Relaxed structures: Ba2PoMnO6

Films of Ba2PoMnO6 with (110) faces were cut to different thicknesses. Each has the bulk's composition, and bare surfaces. Indices refer to the conventional cell of the ordered crystal (Fm-3m). The in-plane lattice was held at the bulk's, and all atoms relaxed.

The (110) surface of Ba2PoMnO6 (Fm-3m), 5.8 Å film, spin-polarized, not the ground state, relaxed in r2SCAN:
20
Lattice="5.8465 0 0 0 8.2682 0 0 0 18.6175" pbc="T T F"
O 1.441 4.134 6.738
O 4.406 4.134 6.738
Po 2.923 0 7.526
Mn 2.923 4.134 7.54
O 2.923 2.19 7.915
O 2.923 6.078 7.915
Ba 0 2.29 7.982
Ba 0 5.978 7.982
O 1.441 0 8.829
O 4.406 0 8.829
O 1.483 4.134 9.788
O 4.364 4.134 9.788
Ba 2.923 1.844 10.636
Ba 2.923 6.425 10.636
O 0 1.944 10.703
O 0 6.325 10.703
Mn 0 0 11.078
Po 0 4.134 11.092
O 1.482 0 11.88
O 4.364 0 11.88

The (110) surface of Ba2PoMnO6 (Fm-3m), 5.8 Å film, spin-polarized, not the ground state, relaxed in PBEsol:
20
Lattice="5.8142 0 0 0 8.2226 0 0 0 18.6175" pbc="T T F"
O 1.431 4.111 6.77
O 4.383 4.111 6.77
Po 2.907 0 7.531
Mn 2.907 4.111 7.574
O 2.907 2.187 7.935
O 2.907 6.036 7.935
Ba 0 2.283 8.012
Ba 0 5.939 8.012
O 1.419 0 8.851
O 4.395 0 8.851
O 1.488 4.111 9.766
O 4.326 4.111 9.766
Ba 2.907 1.828 10.605
Ba 2.907 6.395 10.605
O 0 1.924 10.683
O 0 6.298 10.683
Mn 0 0 11.044
Po 0 4.111 11.087
O 1.476 0 11.847
O 4.338 0 11.847

The (110) surface of Ba2PoMnO6 (Fm-3m), 8.7 Å film, spin-polarized, not the ground state, relaxed in r2SCAN:
30
Lattice="5.8465 0 0 0 8.2682 0 0 0 21.5244" pbc="T T F"
O 1.532 4.134 6.665
O 4.314 4.134 6.665
Mn 2.923 4.134 7.657
Po 2.923 0 7.824
Ba 0 2.332 7.771
Ba 0 5.936 7.771
O 2.923 2.145 7.868
O 2.923 6.124 7.868
O 1.429 0 9.159
O 4.417 0 9.159
O 1.538 4.134 9.257
O 4.309 4.134 9.257
Mn 0 0 10.762
O 0 1.902 10.762
Ba 2.923 2.173 10.762
Po 0 4.134 10.762
Ba 2.923 6.095 10.762
O 0 6.366 10.762
O 1.538 4.134 12.267
O 4.309 4.134 12.267
O 1.429 0 12.365
O 4.417 0 12.365
Po 2.923 0 13.7
O 2.923 2.145 13.656
O 2.923 6.124 13.656
Ba 0 2.332 13.754
Ba 0 5.936 13.754
Mn 2.923 4.134 13.867
O 1.532 4.134 14.859
O 4.314 4.134 14.859

The (110) surface of Ba2PoMnO6 (Fm-3m), 8.7 Å film, spin-polarized, not the ground state, relaxed in PBEsol:
30
Lattice="5.8142 0 0 0 8.2226 0 0 0 21.5244" pbc="T T F"
O 1.518 4.111 6.692
O 4.296 4.111 6.692
Mn 2.907 4.111 7.665
Po 2.907 0 7.835
Ba 0 2.315 7.829
Ba 0 5.908 7.829
O 2.907 2.146 7.87
O 2.907 6.076 7.87
O 1.405 0 9.191
O 4.41 0 9.191
O 1.55 4.111 9.255
O 4.265 4.111 9.255
Mn 0 0 10.762
O 0 1.891 10.762
Ba 2.907 2.157 10.762
Po 0 4.111 10.762
Ba 2.907 6.066 10.762
O 0 6.332 10.762
O 1.405 0 12.333
O 4.41 0 12.333
O 1.55 4.111 12.269
O 4.265 4.111 12.269
Po 2.907 0 13.69
O 2.907 2.146 13.655
Ba 0 2.315 13.696
Ba 0 5.908 13.696
O 2.907 6.076 13.655
Mn 2.907 4.111 13.859
O 1.518 4.111 14.833
O 4.296 4.111 14.833

The (110) surface of Ba2PoMnO6 (Fm-3m), 11.6 Å film, spin-polarized, not the ground state, relaxed in r2SCAN:
40
Lattice="5.8465 0 0 0 8.2682 0 0 0 24.4313" pbc="T T F"
O 1.512 4.134 6.661
O 4.334 4.134 6.661
Mn 2.923 4.134 7.629
Po 2.923 0 7.714
Ba 0 2.325 7.736
Ba 0 5.943 7.736
O 2.923 2.149 7.903
O 2.923 6.119 7.903
O 1.405 0 9.009
O 4.441 0 9.009
O 1.486 4.134 9.373
O 4.36 4.134 9.373
O 0 1.913 10.577
O 0 6.355 10.577
Mn 0 0 10.687
Ba 2.923 2.086 10.669
Ba 2.923 6.182 10.669
Po 0 4.134 10.776
O 1.339 0 11.884
O 4.507 0 11.884
O 1.584 4.134 12.547
O 4.262 4.134 12.547
Po 2.923 0 13.655
Mn 2.923 4.134 13.745
Ba 0 2.048 13.763
Ba 0 6.22 13.763
O 2.923 2.221 13.854
O 2.923 6.047 13.854
O 1.437 0 15.058
O 4.409 0 15.058
O 1.518 4.134 15.422
O 4.328 4.134 15.422
O 0 1.985 16.529
O 0 6.283 16.529
Ba 2.923 1.809 16.695
Po 0 4.134 16.717
Ba 2.923 6.459 16.695
Mn 0 0 16.802
O 1.411 0 17.771
O 4.436 0 17.771

The (110) surface of Ba2PoMnO6 (Fm-3m), 11.6 Å film, spin-polarized, not the ground state, relaxed in PBEsol:
40
Lattice="5.8142 0 0 0 8.2226 0 0 0 24.4313" pbc="T T F"
O 1.502 4.111 6.719
O 4.312 4.111 6.719
Po 2.907 0 7.745
Mn 2.907 4.111 7.678
Ba 0 2.317 7.823
Ba 0 5.905 7.823
O 2.907 2.147 7.932
O 2.907 6.076 7.932
O 1.379 0 9.055
O 4.435 0 9.055
O 1.501 4.111 9.386
O 4.313 4.111 9.386
O 0 1.9 10.601
O 0 6.322 10.601
Mn 0 0 10.693
Ba 2.907 2.082 10.677
Ba 2.907 6.14 10.677
Po 0 4.111 10.82
O 1.343 0 11.906
O 4.471 0 11.906
O 1.564 4.111 12.525
O 4.25 4.111 12.525
Po 2.907 0 13.611
Mn 2.907 4.111 13.738
Ba 0 2.029 13.754
O 2.907 2.211 13.83
O 2.907 6.012 13.83
Ba 0 6.194 13.754
O 1.406 0 15.046
O 4.408 0 15.046
O 1.528 4.111 15.376
O 4.286 4.111 15.376
O 0 1.964 16.5
O 0 6.258 16.5
Ba 2.907 1.794 16.608
Ba 2.907 6.428 16.608
Po 0 4.111 16.687
Mn 0 0 16.753
O 1.405 0 17.712
O 4.409 0 17.712
